Relaxed structures: amorphous W62N23Ni15

A learned potential made each cell by melting and quenching, and DFT then relaxed it at 0 K.

A cell of the glass, with its volume free (N22Ni15W61), relaxed in r2SCAN:
98
Lattice="10.8984 0 0 0 10.8984 0 0 0 10.8984" pbc="T T T"
Ni 0.487 1.425 0.42
W 6.989 10.724 0.559
W 1.714 5.907 0.734
W 4.184 0.938 0.935
W 3.34 3.82 1.013
N 1.15 8.188 0.953
W 1.826 10.244 1.031
W 7.098 6.861 1.143
N 10.584 5.658 1.203
W 4.857 9.135 1.239
W 0.473 3.696 1.324
W 9.041 1.717 1.359
N 5.062 2.719 1.391
W 10.12 10.263 1.775
W 6.033 4.376 1.929
W 8.84 4.816 1.903
W 9.908 7.513 1.893
N 7.239 1.287 1.997
W 4.114 6.376 2.242
Ni 2.133 1.859 2.473
N 5.658 7.774 2.577
N 2.092 6.287 2.79
W 7.496 8.909 2.766
W 2.03 8.34 2.88
W 6.181 0.197 3.256
W 10.596 2.249 3.363
W 7.723 2.713 3.403
N 0.291 4.27 3.434
W 2.377 4.308 3.365
N 7.421 4.738 3.444
W 3.405 10.77 3.396
N 4.595 4.674 3.499
W 4.629 2.487 3.554
Ni 8.904 0.191 3.922
W 0.302 6.313 3.909
W 0.789 10.834 3.936
W 8.165 6.623 4.186
W 4.453 8.405 4.171
W 9.952 8.783 4.285
W 9.757 4.254 5.036
N 6.336 6.386 5.074
W 2.605 2.355 5.233
W 4.543 5.53 5.289
N 3.533 9.869 5.369
N 2.472 4.444 5.521
W 1.798 8.158 5.496
W 7.374 9.56 5.539
W 4.907 0.545 5.645
W 7.318 1.472 5.569
W 7.149 4.502 5.658
N 0.384 9.684 5.704
Ni 0.199 1.99 5.834
N 3.71 7.358 5.882
N 8.712 7.92 5.898
Ni 5.14 3.015 6.017
W 10.423 6.819 6.364
W 2.045 10.845 6.462
W 9.821 10.804 6.566
N 10.092 3.481 6.784
W 0.926 4.534 6.828
W 6.742 7.144 6.915
W 4.701 9.097 6.933
N 8.516 1.422 7.196
Ni 3.401 4.189 7.196
N 6.682 9.093 7.626
W 8.707 5.015 7.7
Ni 1.709 2.338 7.758
W 3.976 1.428 7.874
W 6.916 2.607 7.94
W 3.758 6.88 7.958
W 8.967 8.54 8.021
N 4.898 3.194 8.122
N 0.081 8.039 8.057
Ni 1.909 8.766 8.112
W 5.661 5.097 8.174
W 10.139 2.102 8.308
W 7.626 10.811 8.304
W 1.034 6.336 8.695
N 8.532 3.419 8.921
W 1.259 0.235 9.114
Ni 7.453 6.658 9.355
W 3.66 9.991 9.383
Ni 3.058 4.912 9.547
Ni 5.675 0.674 9.573
Ni 0.853 3.977 9.588
W 5.908 8.677 9.639
W 9.613 0.03 10.033
Ni 7.715 1.813 10.125
Ni 2.548 2.401 10.067
W 0.267 8.596 10.097
W 5.247 3.097 10.215
W 9.751 6.093 10.338
W 7.508 4.449 10.394
N 2.737 0.576 10.53
Ni 9.694 3.244 10.504
W 3.026 7.756 10.472
W 5.038 6.051 10.555
W 8.471 8.66 10.769

A cell of the glass, with its volume free (N24Ni15W63), relaxed in r2SCAN:
102
Lattice="11.0224 0 0 0 11.0224 0 0 0 11.0224" pbc="T T T"
W 6.043 4.602 0.028
W 8.878 0.2 0.259
N 7.251 1.348 0.476
N 9.85 9.171 0.52
W 0.763 0.556 0.902
N 1.641 4.351 1.129
Ni 1.655 6.193 1.094
W 1.058 8.543 1.126
W 7.776 8.548 1.121
Ni 4.573 2.77 1.16
W 10.637 4.544 1.187
W 8.23 3.001 1.271
Ni 8.144 5.753 1.26
Ni 3.573 9.003 1.461
W 5.543 6.975 1.78
W 3.686 0.448 1.876
W 1.949 2.657 2.108
W 3.801 4.926 2.113
W 6.295 1.151 2.212
W 10.278 7.007 2.389
Ni 5.766 9.729 2.402
W 10.224 10.026 2.461
W 10.251 1.932 2.599
W 6.58 4.331 2.751
N 8.808 8.384 2.92
N 4.528 8.277 2.961
N 10.879 5.162 3.057
W 2.804 7.102 3.101
Ni 7.556 6.773 3.254
N 2.945 1.656 3.521
W 1.509 0.196 3.682
N 9.47 0.445 3.822
W 4.694 2.665 3.833
W 7.913 10.144 3.783
W 9.086 4.594 3.854
W 7.96 1.938 4.129
W 3.536 9.614 4.119
W 0.951 8.634 4.22
W 5.062 5.641 4.459
N 9.976 2.945 4.598
Ni 2.686 4.488 4.587
W 0.762 5.958 4.606
W 5.853 8.179 4.586
W 5.671 0.199 4.75
W 9.275 7.678 4.858
Ni 6.578 3.612 5.373
W 10.494 10.535 5.39
N 0.949 1.07 5.531
W 7.467 5.875 5.642
W 3.163 1.351 5.664
W 3.252 7.16 5.867
W 0.592 3.099 5.965
W 7.678 9.13 6.24
Ni 2.247 9.691 6.226
Ni 8.225 0.458 6.287
W 4.331 4.159 6.433
W 8.881 3.013 6.482
W 10.092 5.516 6.512
Ni 4.832 9.483 6.459
N 4.717 0.419 6.566
W 0.169 7.972 6.828
W 6.17 1.83 7.158
W 1.812 5.416 7.241
W 5.953 7.265 7.325
W 1.196 0.52 7.61
N 10.72 2.309 7.606
N 1.952 7.495 7.621
Ni 9.813 9.954 7.644
N 7.977 1.538 7.905
W 2.757 2.838 7.927
W 6.991 4.529 8.009
N 9.182 4.621 8.116
W 8.563 6.945 8.121
N 2.595 10.186 8.095
N 7.432 8.656 8.184
W 3.621 8.457 8.378
W 4.386 0.182 8.565
W 4.441 5.536 8.684
W 9.654 1.09 8.849
W 0.161 3.94 8.805
N 10.227 8.114 8.823
W 7.284 10.576 8.753
W 4.965 2.924 9.235
N 2.543 5.69 9.384
N 5.22 7.796 9.383
W 1.144 7.123 9.545
N 1.615 3.038 9.688
Ni 7.383 2.459 9.827
N 1.146 0.391 9.854
W 10.89 9.745 9.879
W 8.748 4.651 10.123
N 10.833 5.415 10.236
W 6.783 6.83 10.184
W 2.49 9.838 10.34
W 2.838 1.543 10.475
W 3.01 4.217 10.687
W 9.761 7.136 10.73
W 5.375 9.418 10.701
N 7.366 9.871 10.661
Ni 5.47 0.975 10.771
Ni 10.205 2.41 10.843
W 3.692 7.004 10.79

A cell of the glass, with its volume free (N24Ni15W63), relaxed in r2SCAN:
102
Lattice="11.0605 0 0 0 11.0605 0 0 0 11.0605" pbc="T T T"
W 0.119 3.994 0.137
N 3.099 5.87 0.4
W 1.035 6.817 0.427
W 5.204 5.421 0.503
W 10.076 9.117 0.495
W 2.548 9.304 0.586
N 7.059 4.241 0.735
W 7.278 10.037 0.736
W 7.57 1.968 0.832
N 9.32 3.086 0.883
W 2.767 3.939 0.926
Ni 4.78 10.851 0.871
W 2.443 1.123 0.988
N 10.537 5.663 1.016
W 10.59 1.462 1.159
W 4.968 8.358 1.329
W 8.597 5.439 1.394
N 5.726 2.304 1.535
N 1.178 2.735 1.489
Ni 0.726 10.511 1.767
N 7.482 0.324 2.269
W 3.02 6.779 2.285
W 8.068 8.084 2.46
N 10.003 8.55 2.54
W 6.605 3.82 2.73
N 2.207 4.961 2.809
W 5.947 6.522 2.825
W 9.377 10.603 2.827
W 4.446 1.688 2.88
W 0.867 8.361 2.861
W 3.173 10.249 2.947
W 9.341 3.038 3.012
Ni 4.281 4.484 2.993
W 0.13 5.363 2.98
N 2.463 1.168 3.218
W 5.976 10.125 3.186
W 1.823 3.155 3.633
W 7.171 1.495 3.931
N 7.849 9.366 3.944
W 0.481 0.57 3.95
W 8.428 5.724 4.061
N 10.925 2.512 4.25
N 2.242 7.466 4.267
W 4.263 8.066 4.314
N 10.316 5.589 4.75
W 2.78 5.361 4.877
Ni 0.629 6.799 5.018
W 5.617 5.489 5.13
W 4.853 2.891 5.163
W 2.728 0.947 5.346
Ni 7.546 3.709 5.273
W 6.745 8.12 5.333
W 2.027 9.397 5.271
N 8.446 7.081 5.522
W 7.973 10.565 5.504
W 4.992 10.886 5.474
W 9.449 1.767 5.586
W 0.145 4.042 5.623
N 10.972 8.413 5.812
W 10.642 10.409 6.052
N 5.07 7.207 6.226
W 6.681 1.567 6.78
W 2.765 3.487 6.905
W 8.227 5.623 7.035
W 9.114 8.256 7.022
N 2.222 1.478 7.224
N 2.467 8.792 7.173
W 4.417 8.875 7.198
W 3.773 6.006 7.292
W 5.722 4.092 7.382
Ni 8.493 3.056 7.525
W 0.724 7.878 7.548
Ni 6.634 10 7.483
N 0.815 3.984 7.565
W 0.145 1.902 7.807
N 10.172 6.541 7.791
Ni 8.73 0.559 7.946
W 4.307 1.405 7.881
W 1.95 10.675 7.902
Ni 6.603 7.539 7.974
N 2.054 6.489 8.242
N 6.758 5.646 8.312
W 10.187 4.601 8.529
W 10.437 9.951 8.718
Ni 6.442 2.725 9.288
Ni 4.181 3.946 9.33
W 1.84 4.8 9.29
W 8.061 9.141 9.335
W 6.561 0.34 9.648
Ni 2.343 2.324 9.724
W 9.389 2.423 9.75
W 7.637 4.732 9.842
W 3.278 7.05 9.821
W 9.822 7.04 9.818
W 5.147 9.163 9.758
Ni 3.486 0.034 9.89
Ni 1.062 8.673 9.886
W 0.777 0.334 10.243
Ni 9.089 0.162 10.472
N 5.255 7.231 10.617
W 4.652 2.158 10.92
W 7.302 7.315 11.046

A cell of the glass, with its volume free (N22Ni15W61), relaxed in r2SCAN:
98
Lattice="10.9543 0 0 0 10.9543 0 0 0 10.9543" pbc="T T T"
W 7.53 1.888 0.04
N 9.618 4.825 0.202
N 0.789 7.987 0.249
N 5.852 7.282 0.325
N 9.208 10.519 0.322
Ni 2.434 0.145 0.381
N 1.361 5.426 0.408
Ni 5.276 3.414 0.56
W 3.124 4.713 0.605
W 10.69 6.346 1.045
W 0.01 0.493 1.052
Ni 1.899 2.404 1.124
W 7.799 7.284 1.311
N 10.814 2.649 1.56
Ni 5.987 9.035 1.705
Ni 3.663 9.605 1.662
W 4.243 1.457 1.777
W 5.728 5.703 1.849
Ni 6.606 0.412 1.896
W 0.92 9.114 1.931
W 8.814 9.993 2.297
W 9.053 1.919 2.438
N 3.571 5.805 2.36
N 9.298 6.136 2.425
W 6.536 2.962 2.622
N 2.553 8.233 2.582
W 3.541 3.75 3.033
W 2.267 0.559 3.183
W 9.957 7.897 3.192
W 0.692 2.642 3.344
N 1.477 4.415 3.35
W 1.671 6.404 3.25
N 8.468 3.546 3.401
W 7.801 5.345 3.403
W 4.208 7.517 3.42
N 5.628 4.54 3.565
W 4.865 10.096 3.801
W 6.967 8.23 3.937
Ni 10.271 5.486 4.13
W 10.719 10.938 4.146
W 7.672 0.534 4.257
N 6.568 2.278 4.468
W 4.775 1.493 4.577
W 2.14 8.995 4.589
N 7.317 6.415 4.947
N 3.338 4.573 5.035
W 9.599 2.849 5.068
W 5.377 5.759 5.185
W 9.129 9.21 5.367
W 1.159 4.397 5.463
N 0.284 9.311 5.47
W 0.359 7.222 5.65
Ni 4.83 8.288 5.752
W 1.399 1.615 5.874
W 2.968 6.475 5.935
N 3.398 1.647 6.073
W 6.528 10.28 6.152
W 3.484 10.467 6.202
W 6.904 2.346 6.393
W 4.252 3.617 6.444
N 8.088 3.965 6.465
W 9.219 0.748 6.628
W 7.178 7.506 6.635
N 9.323 7.559 6.613
W 9.475 5.348 6.661
W 0.619 10.394 7.151
Ni 2.589 8.44 7.612
W 4.739 1.153 7.686
Ni 0.928 5.537 7.703
W 0.185 2.864 7.819
W 6.728 5.108 7.769
Ni 4.878 6.888 7.791
Ni 10.869 7.75 8.131
W 8.667 9.203 8.142
W 5.48 9.32 8.246
N 3.899 2.905 8.34
W 8.648 3.059 8.376
W 7.168 0.613 8.529
W 3.336 4.849 8.475
Ni 3.073 10.651 8.834
W 5.907 3.061 9.159
N 9.236 7.514 9.205
W 9.75 5.572 9.27
W 9.679 0.432 9.453
W 7.165 7.302 9.533
N 2.712 8.321 9.524
Ni 1.099 1.373 9.687
Ni 1.252 4.054 9.811
W 1.635 6.674 9.771
W 1.113 9.593 9.829
W 3.33 2.261 10.093
W 5.091 5.656 10.118
W 4.478 8.528 10.413
W 5.081 0.233 10.491
W 7.325 9.931 10.637
W 10.08 2.89 10.7
W 7.631 4.542 10.801
W 9.754 8.609 10.798

A cell of the glass, with its volume free (N24Ni15W63), relaxed in r2SCAN:
102
Lattice="11.0719 0 0 0 11.0719 0 0 0 11.0719" pbc="T T T"
W 5.227 9.194 0.143
W 5.978 5.734 0.474
W 1.583 4.094 0.554
N 9.373 5.569 0.554
W 3.459 0.575 0.689
Ni 7.878 9.743 0.67
W 0.748 10.818 0.754
W 6.308 0.611 0.878
N 4.742 2.197 1.005
N 7.344 4.33 1.077
N 8.524 0.425 1.339
W 2.548 8.996 1.317
W 8.317 2.557 1.585
N 0.349 8.789 1.552
W 0.918 6.733 1.929
W 0.717 2.22 2.016
W 3.59 5.324 2.007
N 8.706 7.689 2.013
W 6.596 7.921 1.985
W 5.82 3.549 2.254
N 2.868 7.186 2.293
W 8.426 5.619 2.366
W 3.298 2.689 2.53
Ni 4.715 10.26 2.519
N 6.743 1.706 2.584
N 0.399 0.31 2.658
N 10.507 5.85 2.982
W 2.491 0.229 3.211
Ni 5.769 5.893 3.185
Ni 4.402 8.036 3.174
W 8.02 0.202 3.323
Ni 9.656 3.201 3.396
W 1.017 4.543 3.388
W 0.317 9.481 3.418
W 8.849 8.31 3.883
Ni 6.416 9.378 4.009
N 9.568 10.339 4.077
W 5.639 0.952 4.192
W 2.74 6.377 4.223
W 10.736 1.115 4.46
Ni 1.712 2.438 4.526
Ni 7.157 4.271 4.477
Ni 2.377 8.819 4.45
W 4.401 4.094 4.611
W 9.534 5.358 4.783
W 7.167 6.739 5.006
N 7.55 1.219 5.201
W 0.481 7.192 5.287
W 4.206 10.084 5.298
Ni 11.044 3.603 5.409
Ni 1.61 0.044 5.535
W 3.645 1.733 5.617
W 4.825 7.537 5.657
W 8.872 2.757 5.892
N 3.696 5.832 5.934
W 10.186 9.783 5.948
W 6.267 2.569 6.33
W 1.973 4.727 6.348
W 7.179 9.189 6.366
N 10.098 0.808 6.45
Ni 5.611 5.221 6.495
W 9.366 7.304 6.577
W 1.694 9.061 6.888
Ni 5.604 0.123 6.992
W 8.205 0.395 7.148
W 7.945 4.945 7.111
W 1.103 2.312 7.213
W 3.014 0.238 7.716
W 10.495 4.471 7.776
W 3.731 3.031 7.93
W 4.567 9.009 7.862
W 3.729 6.002 8.022
W 0.127 0.064 8.145
W 0.927 6.768 8.104
W 6.932 7.392 8.13
N 2.824 7.892 8.244
N 5.757 2.56 8.318
W 9.219 9.127 8.547
N 0.522 9.011 8.696
W 7.792 2.381 8.801
Ni 9.321 6.521 8.841
W 5.893 4.501 8.898
Ni 1.807 4.324 9.021
W 6.841 10.197 9.174
W 4.847 0.988 9.385
N 5.772 8.43 9.402
W 2.373 9.438 9.642
W 1.962 1.625 9.851
W 10.748 2.859 9.851
N 4.59 5.628 9.976
N 0.021 0.656 10.145
N 6.886 1.027 10.095
W 8.251 4.602 10.146
W 8.996 0.451 10.28
W 10.961 5.688 10.499
W 2.819 6.34 10.628
N 9.453 9.281 10.629
N 8.913 2.611 10.694
W 3.967 3.576 10.742
W 0.171 8.279 10.666
N 3.55 8.213 10.826
W 8.537 7.39 11.057
